Relaxed structures: Fm-3m Al(110) on R-3m CaGa2As2(11-20)

5 cells of Al(110) on 1 of CaGa2As2(11-20), with [1-11] along [1-100]; the film is strained by +2.2% and +0.0% in the plane and −0.6% along its normal. The learned potential PET-MAD placed the film on the substrate, for up to three pairs of terminations. DFT then relaxed up to 6 Å on each side of the interface, with the rest of the substrate held and the rest of the film rigid, and the same atoms of each slab alone.

The interface (Al45As24Ca12Ga24), relaxed in r2SCAN+rVV10:
105
Lattice="6.8868 0 0 2.2956 8.2967 0 0 0 50.4" pbc="T T F"
As 5.643 1.868 7.568
As 3.53 6.44 7.559
Ca 3.441 0.003 7.783
Ga 7.659 2.981 8.04
Ga 1.523 5.299 8.026
Ca 6.884 0 9.565
Ga 4.654 2.933 9.596
Ga 4.529 5.369 9.589
As 2.307 1.905 9.668
As 6.882 6.387 9.654
As 5.722 1.905 11.663
Ga 1.107 2.927 11.676
Ga 8.071 5.376 11.67
As 3.461 6.39 11.66
Ca 5.738 8.291 11.672
Ca 0 0 13.638
As 2.296 1.917 13.638
Ga 4.591 2.937 13.638
Ga 4.591 5.36 13.638
As 6.887 6.379 13.638
Ca 3.443 0 15.627
As 5.739 1.917 15.627
Ga 1.148 2.937 15.627
Ga 8.035 5.36 15.627
As 3.443 6.379 15.627
Ca 0 0 17.614
As 2.296 1.917 17.614
Ga 4.591 2.937 17.614
Ga 4.591 5.36 17.614
As 6.887 6.379 17.614
Ca 3.443 0 19.603
As 5.739 1.917 19.603
Ga 1.148 2.937 19.603
Ga 8.035 5.36 19.603
As 3.443 6.379 19.603
Ca 0 0 21.591
As 2.296 1.917 21.591
Ga 4.591 2.937 21.591
Ga 4.591 5.36 21.591
As 6.887 6.379 21.591
Ca 3.443 0 23.579
As 5.739 1.917 23.579
Ga 1.148 2.937 23.579
Ga 8.035 5.36 23.579
As 3.443 6.379 23.579
Ca 9.179 8.291 25.536
As 2.288 1.918 25.568
Ga 4.578 2.926 25.564
Ga 4.594 5.36 25.564
As 6.884 6.371 25.566
As 5.756 1.871 27.525
As 3.411 6.408 27.529
Ga 1.15 2.916 27.592
Ga 8.015 5.366 27.588
Ca 5.731 8.289 27.556
Ga 4.648 2.891 29.504
Ga 4.514 5.374 29.503
As 2.342 1.859 29.558
As 6.818 6.414 29.563
Ca 9.168 8.287 29.556
Al 5.735 8.264 31.62
Al 1.261 1.798 31.809
Al 5.788 3.189 31.782
Al 3.384 5.037 31.783
Al 7.918 6.434 31.806
Al 5.736 0.716 32.995
Al 3.437 7.514 32.992
Al 3.497 2.454 33.158
Al 1.141 4.116 33.151
Al 5.675 5.777 33.156
Al 5.733 8.263 34.549
Al 1.138 1.598 34.577
Al 5.749 3.252 34.558
Al 3.421 4.979 34.558
Al 8.032 6.63 34.577
Al 5.73 0.798 35.954
Al 3.434 2.452 35.952
Al 1.142 4.115 35.957
Al 5.737 5.779 35.951
Al 3.44 7.431 35.953
Al 1.142 1.626 37.357
Al 5.733 3.285 37.357
Al 3.438 4.945 37.357
Al 8.029 6.604 37.357
Al 5.733 8.263 37.357
Al 5.734 0.793 38.785
Al 3.439 2.453 38.785
Al 1.143 4.112 38.785
Al 5.734 5.771 38.785
Al 3.439 7.431 38.785
Al 1.145 1.622 40.141
Al 5.737 3.282 40.141
Al 3.441 4.941 40.141
Al 8.032 6.6 40.141
Al 5.737 8.26 40.141
Al 5.737 0.791 41.608
Al 3.441 2.45 41.608
Al 1.146 4.109 41.608
Al 5.737 5.769 41.608
Al 3.441 7.428 41.608
Al 1.147 1.618 42.898
Al 5.738 3.278 42.898
Al 3.442 4.937 42.898
Al 8.033 6.596 42.898
Al 5.738 8.255 42.898

The strained slab of Fm-3m Al(110) alone (Al45), relaxed in r2SCAN+rVV10:
45
Lattice="6.8868 0 0 2.2956 8.2967 0 0 0 25.6" pbc="T T F"
Al 1.14 1.624 7.22
Al 5.732 3.283 7.22
Al 3.436 4.943 7.22
Al 8.027 6.602 7.22
Al 5.732 8.261 7.22
Al 5.732 0.795 8.553
Al 3.436 2.454 8.553
Al 1.14 4.113 8.553
Al 5.732 5.773 8.553
Al 3.436 7.432 8.553
Al 1.139 1.626 9.99
Al 5.731 3.285 9.99
Al 3.435 4.944 9.99
Al 8.026 6.604 9.99
Al 5.731 8.263 9.99
Al 5.73 0.797 11.379
Al 3.435 2.457 11.379
Al 1.139 4.116 11.379
Al 5.73 5.775 11.379
Al 3.435 7.435 11.379
Al 1.137 1.629 12.795
Al 5.729 3.288 12.795
Al 3.433 4.947 12.795
Al 8.024 6.607 12.795
Al 5.729 8.266 12.795
Al 5.73 0.796 14.224
Al 3.434 2.455 14.224
Al 1.138 4.115 14.224
Al 5.73 5.774 14.224
Al 3.434 7.434 14.224
Al 1.141 1.625 15.579
Al 5.732 3.285 15.579
Al 3.436 4.944 15.579
Al 8.027 6.603 15.579
Al 5.732 8.262 15.579
Al 5.732 0.793 17.046
Al 3.437 2.453 17.046
Al 1.141 4.112 17.046
Al 5.732 5.771 17.046
Al 3.437 7.431 17.046
Al 1.142 1.621 18.336
Al 5.733 3.28 18.336
Al 3.437 4.94 18.336
Al 8.028 6.599 18.336
Al 5.733 8.258 18.336
